Relaxed structures from a DFT study of an ordered alloy with Al on 1 of 6 Ga sites in GaN (P63mc); wurtzite structure, neutral Ga5AlN6 cell of symmetry P31m, in tension along [0001]

They can include metastable forms, forms that only their symmetry keeps from distorting, and reference structures, such as a clean host or a free molecule. Many lattices were held, and may come from another functional.

The crystal with its guest (Ga5AlN6), relaxed in r2SCAN with its tensile strain held at 1% and its other strains free:
{"group": "P31m", "cell": {"a": 5.485, "c": 5.212}, "sites": [["Al", "1a", 0, 0, 0.9997], ["Ga", "2b", "1/3", "2/3", 0.9994], ["Ga", "3c", 0, 0.331, 0.4988], ["N", "1a", 0, 0, 0.635], ["N", "2b", "1/3", "2/3", 0.6223], ["N", "3c", 0, 0.3247, 0.1212]]}

The crystal with its guest (Ga5AlN6), relaxed in r2SCAN with its tensile strain held at 2.5% and its other strains free:
{"group": "P31m", "cell": {"a": 5.471, "c": 5.289}, "sites": [["Al", "1a", 0, 0, 0.9986], ["Ga", "2b", "1/3", "2/3", 0.9983], ["Ga", "3c", 0, 0.331, 0.4977], ["N", "1a", 0, 0, 0.6362], ["N", "2b", "1/3", "2/3", 0.6234], ["N", "3c", 0, 0.3246, 0.1222]]}

The crystal with its guest (Ga5AlN6), relaxed in r2SCAN with its tensile strain held at 5% and its other strains free:
{"group": "P31m", "cell": {"a": 5.452, "c": 5.418}, "sites": [["Al", "1a", 0, 0, 0.9974], ["Ga", "2b", "1/3", "2/3", 0.9972], ["Ga", "3c", 0, 0.331, 0.4962], ["N", "1a", 0, 0, 0.6376], ["N", "2b", "1/3", "2/3", 0.6249], ["N", "3c", 0, 0.3246, 0.1234]]}

The crystal with its guest (Ga5AlN6), relaxed in r2SCAN with its tensile strain held at 7.5% and its other strains free:
{"group": "P31m", "cell": {"a": 5.436, "c": 5.547}, "sites": [["Al", "1a", 0, 0, 0.9972], ["Ga", "2b", "1/3", "2/3", 0.996], ["Ga", "3c", 0, 0.3311, 0.4957], ["N", "1a", 0, 0, 0.6388], ["N", "2b", "1/3", "2/3", 0.6253], ["N", "3c", 0, 0.3247, 0.1241]]}

The crystal with its guest (Ga5AlN6), relaxed in r2SCAN with its tensile strain held at 10% and its other strains free:
{"group": "P31m", "cell": {"a": 5.428, "c": 5.676}, "sites": [["Al", "1a", 0, 0, 0.997], ["Ga", "2b", "1/3", "2/3", 0.9969], ["Ga", "3c", 0, 0.331, 0.4963], ["N", "1a", 0, 0, 0.6385], ["N", "2b", "1/3", "2/3", 0.6247], ["N", "3c", 0, 0.3247, 0.1235]]}

The crystal with its guest (Ga5AlN6), relaxed in r2SCAN with its tensile strain held at 12.5% and its other strains free:
{"group": "P31m", "cell": {"a": 5.424, "c": 5.806}, "sites": [["Al", "1a", 0, 0, 0.9973], ["Ga", "2b", "1/3", "2/3", 0.9996], ["Ga", "3c", 0, 0.3309, 0.4984], ["N", "1a", 0, 0, 0.6368], ["N", "2b", "1/3", "2/3", 0.6228], ["N", "3c", 0, 0.3244, 0.1212]]}

The crystal with its guest (Ga5AlN6), relaxed in r2SCAN with its tensile strain held at 15% and its other strains free:
{"group": "P31m", "cell": {"a": 5.43, "c": 5.935}, "sites": [["Al", "1a", 0, 0, 0.9983], ["Ga", "2b", "1/3", "2/3", 0.0055], ["Ga", "3c", 0, 0.331, 0.5033], ["N", "1a", 0, 0, 0.6345], ["N", "2b", "1/3", "2/3", 0.6177], ["N", "3c", 0, 0.324, 0.1163]]}

The crystal with its guest (Ga5AlN6), relaxed in r2SCAN with its tensile strain held at 17.5% and its other strains free:
{"group": "P31m", "cell": {"a": 5.453, "c": 6.064}, "sites": [["Al", "1a", 0, 0, 0.9881], ["Ga", "2b", "1/3", "2/3", 0.0285], ["Ga", "3c", 0, 0.3298, 0.5135], ["N", "1a", 0, 0, 0.6385], ["N", "2b", "1/3", "2/3", 0.5989], ["N", "3c", 0, 0.3204, 0.1054]]}

The crystal with its guest (Ga5AlN6), relaxed in r2SCAN with its tensile strain held at 13.55% and its other strains free:
{"group": "P31m", "cell": {"a": 5.426, "c": 5.86}, "sites": [["Al", "1a", 0, 0, 0.9978], ["Ga", "2b", "1/3", "2/3", 0.0017], ["Ga", "3c", 0, 0.3309, 0.5001], ["N", "1a", 0, 0, 0.6366], ["N", "2b", "1/3", "2/3", 0.6206], ["N", "3c", 0, 0.3243, 0.1196]]}

The crystal with its guest (Ga5AlN6), relaxed in PBEsol with its tensile strain held at 1% and its other strains free:
{"group": "P31m", "cell": {"a": 5.484, "c": 5.213}, "sites": [["Al", "1a", 0, 0, 0.9997], ["Ga", "2b", "1/3", "2/3", 0.9993], ["Ga", "3c", 0, 0.3313, 0.4987], ["N", "1a", 0, 0, 0.634], ["N", "2b", "1/3", "2/3", 0.6225], ["N", "3c", 0, 0.3256, 0.1215]]}

The crystal with its guest (Ga5AlN6), relaxed in PBEsol with its tensile strain held at 2.5% and its other strains free:
{"group": "P31m", "cell": {"a": 5.469, "c": 5.29}, "sites": [["Al", "1a", 0, 0, 0.9987], ["Ga", "2b", "1/3", "2/3", 0.9981], ["Ga", "3c", 0, 0.3312, 0.4975], ["N", "1a", 0, 0, 0.6353], ["N", "2b", "1/3", "2/3", 0.6237], ["N", "3c", 0, 0.3256, 0.1227]]}

The crystal with its guest (Ga5AlN6), relaxed in PBEsol with its tensile strain held at 5% and its other strains free:
{"group": "P31m", "cell": {"a": 5.449, "c": 5.42}, "sites": [["Al", "1a", 0, 0, 0.9973], ["Ga", "2b", "1/3", "2/3", 0.9965], ["Ga", "3c", 0, 0.3311, 0.4961], ["N", "1a", 0, 0, 0.6369], ["N", "2b", "1/3", "2/3", 0.625], ["N", "3c", 0, 0.3256, 0.1242]]}

The crystal with its guest (Ga5AlN6), relaxed in PBEsol with its tensile strain held at 7.5% and its other strains free:
{"group": "P31m", "cell": {"a": 5.435, "c": 5.549}, "sites": [["Al", "1a", 0, 0, 0.9967], ["Ga", "2b", "1/3", "2/3", 0.9963], ["Ga", "3c", 0, 0.3313, 0.4954], ["N", "1a", 0, 0, 0.6374], ["N", "2b", "1/3", "2/3", 0.6258], ["N", "3c", 0, 0.3255, 0.1245]]}

The crystal with its guest (Ga5AlN6), relaxed in PBEsol with its tensile strain held at 10% and its other strains free:
{"group": "P31m", "cell": {"a": 5.425, "c": 5.678}, "sites": [["Al", "1a", 0, 0, 0.9966], ["Ga", "2b", "1/3", "2/3", 0.9963], ["Ga", "3c", 0, 0.3312, 0.4957], ["N", "1a", 0, 0, 0.6377], ["N", "2b", "1/3", "2/3", 0.6254], ["N", "3c", 0, 0.3255, 0.1244]]}

The crystal with its guest (Ga5AlN6), relaxed in PBEsol with its tensile strain held at 12.5% and its other strains free:
{"group": "P31m", "cell": {"a": 5.42, "c": 5.807}, "sites": [["Al", "1a", 0, 0, 0.9971], ["Ga", "2b", "1/3", "2/3", 0.9984], ["Ga", "3c", 0, 0.3312, 0.4974], ["N", "1a", 0, 0, 0.6365], ["N", "2b", "1/3", "2/3", 0.6238], ["N", "3c", 0, 0.3253, 0.1227]]}

The crystal with its guest (Ga5AlN6), relaxed in PBEsol with its tensile strain held at 17.5% and its other strains free:
{"group": "P31m", "cell": {"a": 5.447, "c": 6.065}, "sites": [["Al", "1a", 0, 0, 0.9926], ["Ga", "2b", "1/3", "2/3", 0.0205], ["Ga", "3c", 0, 0.3305, 0.5111], ["N", "1a", 0, 0, 0.6344], ["N", "2b", "1/3", "2/3", 0.6058], ["N", "3c", 0, 0.3223, 0.1083]]}

The crystal with its guest (Ga5AlN6), relaxed in PBEsol with its tensile strain held at 16.25% and its other strains free:
{"group": "P31m", "cell": {"a": 5.431, "c": 6.0}, "sites": [["Al", "1a", 0, 0, 0.9983], ["Ga", "2b", "1/3", "2/3", 0.0076], ["Ga", "3c", 0, 0.3312, 0.5045], ["N", "1a", 0, 0, 0.6324], ["N", "2b", "1/3", "2/3", 0.6163], ["N", "3c", 0, 0.3244, 0.1153]]}

The crystal with its guest (Ga5AlN6), relaxed in PBEsol with its tensile strain held at 15.62% and its other strains free:
{"group": "P31m", "cell": {"a": 5.428, "c": 5.968}, "sites": [["Al", "1a", 0, 0, 0.998], ["Ga", "2b", "1/3", "2/3", 0.0057], ["Ga", "3c", 0, 0.3312, 0.503], ["N", "1a", 0, 0, 0.6333], ["N", "2b", "1/3", "2/3", 0.6178], ["N", "3c", 0, 0.3246, 0.1169]]}

The crystal with its guest (Ga5AlN6), relaxed in PBEsol with its tensile strain held at 14.55% and its other strains free:
{"group": "P31m", "cell": {"a": 5.424, "c": 5.912}, "sites": [["Al", "1a", 0, 0, 0.9978], ["Ga", "2b", "1/3", "2/3", 0.0027], ["Ga", "3c", 0, 0.3312, 0.5008], ["N", "1a", 0, 0, 0.6345], ["N", "2b", "1/3", "2/3", 0.6203], ["N", "3c", 0, 0.3249, 0.1192]]}

The crystal with its guest (Ga5AlN6), relaxed in PBEsol with its tensile strain held at 15% and its other strains free:
{"group": "P31m", "cell": {"a": 5.426, "c": 5.936}, "sites": [["Al", "1a", 0, 0, 0.9959], ["Ga", "2b", "1/3", "2/3", 0.0051], ["Ga", "3c", 0, 0.3311, 0.5017], ["N", "1a", 0, 0, 0.6355], ["N", "2b", "1/3", "2/3", 0.6183], ["N", "3c", 0, 0.3243, 0.1182]]}

The crystal with its guest (Ga5AlN6), relaxed in PBEsol with its tensile strain held at 14% and its other strains free:
{"group": "P31m", "cell": {"a": 5.423, "c": 5.884}, "sites": [["Al", "1a", 0, 0, 0.9967], ["Ga", "2b", "1/3", "2/3", 0.0019], ["Ga", "3c", 0, 0.3312, 0.4998], ["N", "1a", 0, 0, 0.6359], ["N", "2b", "1/3", "2/3", 0.6209], ["N", "3c", 0, 0.3248, 0.1202]]}

The crystal with its guest (Ga5AlN6), relaxed in RPBE with its tensile strain held at 1% and its other strains free:
{"group": "P31m", "cell": {"a": 5.58, "c": 5.302}, "sites": [["Al", "1a", 0, 0, 0.9996], ["Ga", "2b", "1/3", "2/3", 0.9996], ["Ga", "3c", 0, 0.3309, 0.499], ["N", "1a", 0, 0, 0.6357], ["N", "2b", "1/3", "2/3", 0.6221], ["N", "3c", 0, 0.3238, 0.1208]]}

The crystal with its guest (Ga5AlN6), relaxed in RPBE with its tensile strain held at 2.5% and its other strains free:
{"group": "P31m", "cell": {"a": 5.567, "c": 5.381}, "sites": [["Al", "1a", 0, 0, 0.9988], ["Ga", "2b", "1/3", "2/3", 0.9985], ["Ga", "3c", 0, 0.3308, 0.498], ["N", "1a", 0, 0, 0.6369], ["N", "2b", "1/3", "2/3", 0.623], ["N", "3c", 0, 0.3238, 0.1218]]}

The crystal with its guest (Ga5AlN6), relaxed in RPBE with its tensile strain held at 5% and its other strains free:
{"group": "P31m", "cell": {"a": 5.55, "c": 5.512}, "sites": [["Al", "1a", 0, 0, 0.998], ["Ga", "2b", "1/3", "2/3", 0.9974], ["Ga", "3c", 0, 0.3307, 0.497], ["N", "1a", 0, 0, 0.6383], ["N", "2b", "1/3", "2/3", 0.6238], ["N", "3c", 0, 0.3238, 0.1227]]}

The crystal with its guest (Ga5AlN6), relaxed in RPBE with its tensile strain held at 7.5% and its other strains free:
{"group": "P31m", "cell": {"a": 5.537, "c": 5.643}, "sites": [["Al", "1a", 0, 0, 0.9974], ["Ga", "2b", "1/3", "2/3", 0.9973], ["Ga", "3c", 0, 0.3307, 0.4968], ["N", "1a", 0, 0, 0.6389], ["N", "2b", "1/3", "2/3", 0.6242], ["N", "3c", 0, 0.3237, 0.1228]]}

The crystal with its guest (Ga5AlN6), relaxed in RPBE with its tensile strain held at 10% and its other strains free:
{"group": "P31m", "cell": {"a": 5.53, "c": 5.775}, "sites": [["Al", "1a", 0, 0, 0.9977], ["Ga", "2b", "1/3", "2/3", 0.9987], ["Ga", "3c", 0, 0.3308, 0.498], ["N", "1a", 0, 0, 0.6384], ["N", "2b", "1/3", "2/3", 0.6231], ["N", "3c", 0, 0.3236, 0.1215]]}

The crystal with its guest (Ga5AlN6), relaxed in RPBE with its tensile strain held at 15% and its other strains free:
{"group": "P31m", "cell": {"a": 5.538, "c": 6.037}, "sites": [["Al", "1a", 0, 0, 0.9989], ["Ga", "2b", "1/3", "2/3", 0.0109], ["Ga", "3c", 0, 0.3309, 0.5076], ["N", "1a", 0, 0, 0.6338], ["N", "2b", "1/3", "2/3", 0.6134], ["N", "3c", 0, 0.3227, 0.1113]]}

The crystal with its guest (Ga5AlN6), relaxed in RPBE with its tensile strain held at 13.75% and its other strains free:
{"group": "P31m", "cell": {"a": 5.531, "c": 5.971}, "sites": [["Al", "1a", 0, 0, 0.9988], ["Ga", "2b", "1/3", "2/3", 0.0055], ["Ga", "3c", 0, 0.3309, 0.5036], ["N", "1a", 0, 0, 0.6353], ["N", "2b", "1/3", "2/3", 0.6177], ["N", "3c", 0, 0.3231, 0.1156]]}

The crystal with its guest (Ga5AlN6), relaxed in RPBE with its tensile strain held at 12.5% and its other strains free:
{"group": "P31m", "cell": {"a": 5.53, "c": 5.906}, "sites": [["Al", "1a", 0, 0, 0.9976], ["Ga", "2b", "1/3", "2/3", 0.0031], ["Ga", "3c", 0, 0.3308, 0.5015], ["N", "1a", 0, 0, 0.637], ["N", "2b", "1/3", "2/3", 0.6194], ["N", "3c", 0, 0.3232, 0.118]]}

The crystal (GaN), relaxed in PBEsol with its tensile strain held at 13.9% and its other strains free:
{"group": "P6_3mc", "cell": {"a": 3.145, "c": 5.911}, "sites": [["Ga", "2b", "1/3", "2/3", 0.9999], ["N", "2b", "1/3", "2/3", 0.3771]]}
